Relaxed surfaces of Zr4RhAg (P4/mmm)

Miller indices refer to the conventional cell with roughly a = 3.3 Å, c = 11.3 Å. A slab's termination, or an adsorbate's site, needn't be the most stable one. Unless it was free, the lattice is the bulk crystal's, which may come from another functional.

A (001) slab (2 Ag, 2 Rh and 8 Zr atoms), relaxed in r2SCAN:
12
Lattice="3.2895 0 0 0 6.5789 0 0 0 26.2831" pbc="T T F"
Ag 1.645 4.934 7.559
Zr 0 3.307 9.457
Zr 0 6.562 9.457
Zr 1.645 1.645 11.49
Zr 1.645 4.934 11.534
Rh 0 0 13.142
Rh 0 3.289 13.142
Zr 1.645 1.645 14.749
Zr 1.645 4.934 14.793
Zr 0 0.017 16.826
Zr 0 3.272 16.826
Ag 1.645 1.645 18.724

A (001) slab with O added as an adsorbate (4 Ag, 1 O, 4 Rh and 16 Zr atoms), relaxed in r2SCAN with the first 14 atoms held:
25
Lattice="6.5789 0 0 0 6.5789 0 0 0 26.2831" pbc="T T F"
Ag 1.645 4.934 6.309
Ag 4.934 4.934 6.309
Zr 0 3.307 8.207
Zr 3.289 3.307 8.207
Zr 0 6.562 8.207
Zr 3.289 6.562 8.207
Zr 1.645 1.645 10.24
Zr 4.934 1.645 10.24
Zr 1.645 4.934 10.284
Zr 4.934 4.934 10.284
Rh 0 0 11.892
Rh 3.289 0 11.892
Rh 0 3.289 11.892
Rh 3.289 3.289 11.892
Zr 1.645 1.645 13.496
Zr 4.934 1.645 13.514
Zr 1.645 4.934 13.527
Zr 4.934 4.934 13.531
Zr 0.045 3.317 15.574
Zr 3.244 3.317 15.574
Zr 0.045 6.552 15.574
Zr 3.245 6.552 15.574
O 1.644 4.934 15.851
Ag 4.934 1.645 17.314
Ag 1.645 1.645 17.49

A (001) slab with OH added as an adsorbate (4 Ag, 1 H, 1 O, 4 Rh and 16 Zr atoms), relaxed in r2SCAN with the first 14 atoms held:
26
Lattice="6.5789 0 0 0 6.5789 0 0 0 26.2831" pbc="T T F"
Ag 1.645 4.934 6.309
Ag 4.934 4.934 6.309
Zr 0 3.307 8.207
Zr 3.289 3.307 8.207
Zr 0 6.562 8.207
Zr 3.289 6.562 8.207
Zr 1.645 1.645 10.24
Zr 4.934 1.645 10.24
Zr 1.645 4.934 10.284
Zr 4.934 4.934 10.284
Rh 0 0 11.892
Rh 3.289 0 11.892
Rh 0 3.289 11.892
Rh 3.289 3.289 11.892
Zr 1.644 1.643 13.512
Zr 4.934 1.643 13.536
Zr 4.935 4.934 13.456
Zr 1.645 4.935 13.566
Zr -0.001 0.002 15.612
Zr 3.289 0.003 15.612
Zr 0.002 3.286 15.606
Zr 3.288 3.284 15.606
O 4.933 4.929 16.522
Ag 1.645 1.65 17.457
Ag 4.933 1.647 17.506
H 4.934 4.922 17.49

A (001) slab with OH added as an adsorbate (4 Ag, 1 H, 1 O, 4 Rh and 16 Zr atoms), relaxed in r2SCAN with the first 14 atoms held:
26
Lattice="6.5789 0 0 0 6.5789 0 0 0 26.2831" pbc="T T F"
Ag 1.645 4.934 6.309
Ag 4.934 4.934 6.309
Zr 0 3.307 8.207
Zr 3.289 3.307 8.207
Zr 0 6.562 8.207
Zr 3.289 6.562 8.207
Zr 1.645 1.645 10.24
Zr 4.934 1.645 10.24
Zr 1.645 4.934 10.284
Zr 4.934 4.934 10.284
Rh 0 0 11.892
Rh 3.289 0 11.892
Rh 0 3.289 11.892
Rh 3.289 3.289 11.892
Zr 1.63 1.645 13.503
Zr 4.962 1.645 13.497
Zr 1.627 4.934 13.54
Zr 4.947 4.934 13.535
Zr 3.296 0.019 15.518
Zr 3.296 3.271 15.519
Zr 6.578 3.353 15.694
Zr 6.578 6.516 15.693
O 0.113 4.935 17.183
Ag 1.764 1.643 17.454
Ag 4.816 1.644 17.465
H 6.193 4.938 18.005

A (001) slab with H added as an adsorbate (4 Ag, 1 H, 4 Rh and 16 Zr atoms), relaxed in r2SCAN with the first 14 atoms held:
25
Lattice="6.5789 0 0 0 6.5789 0 0 0 26.2831" pbc="T T F"
Ag 1.645 4.934 6.309
Ag 4.934 4.934 6.309
Zr 0 3.307 8.207
Zr 3.289 3.307 8.207
Zr 0 6.562 8.207
Zr 3.289 6.562 8.207
Zr 1.645 1.645 10.24
Zr 4.934 1.645 10.24
Zr 1.645 4.934 10.284
Zr 4.934 4.934 10.284
Rh 0 0 11.892
Rh 3.289 0 11.892
Rh 0 3.289 11.892
Rh 3.289 3.289 11.892
Zr 1.645 1.645 13.487
Zr 4.934 1.645 13.492
Zr 1.645 4.934 13.545
Zr 4.934 4.934 13.528
Zr 3.3 0.024 15.58
Zr 6.569 0.024 15.58
Zr 3.3 3.266 15.58
Zr 6.569 3.266 15.58
H 1.645 4.934 15.667
Ag 1.645 1.645 17.474
Ag 4.934 1.645 17.471

A (001) slab with H added as an adsorbate (4 Ag, 1 H, 4 Rh and 16 Zr atoms), relaxed in r2SCAN with the first 14 atoms held:
25
Lattice="6.5789 0 0 0 6.5789 0 0 0 26.2831" pbc="T T F"
Ag 1.645 4.934 6.309
Ag 4.934 4.934 6.309
Zr 0 3.307 8.207
Zr 3.289 3.307 8.207
Zr 0 6.562 8.207
Zr 3.289 6.562 8.207
Zr 1.645 1.645 10.24
Zr 4.934 1.645 10.24
Zr 1.645 4.934 10.284
Zr 4.934 4.934 10.284
Rh 0 0 11.892
Rh 3.289 0 11.892
Rh 0 3.289 11.892
Rh 3.289 3.289 11.892
Zr 1.632 1.645 13.504
Zr 4.947 1.645 13.504
Zr 1.635 4.934 13.526
Zr 4.944 4.934 13.526
Zr 3.289 0.002 15.539
Zr 3.289 3.287 15.539
Zr 0 3.365 15.659
Zr 0 6.504 15.659
H 0 4.934 16.984
Ag 1.73 1.645 17.455
Ag 4.849 1.645 17.455
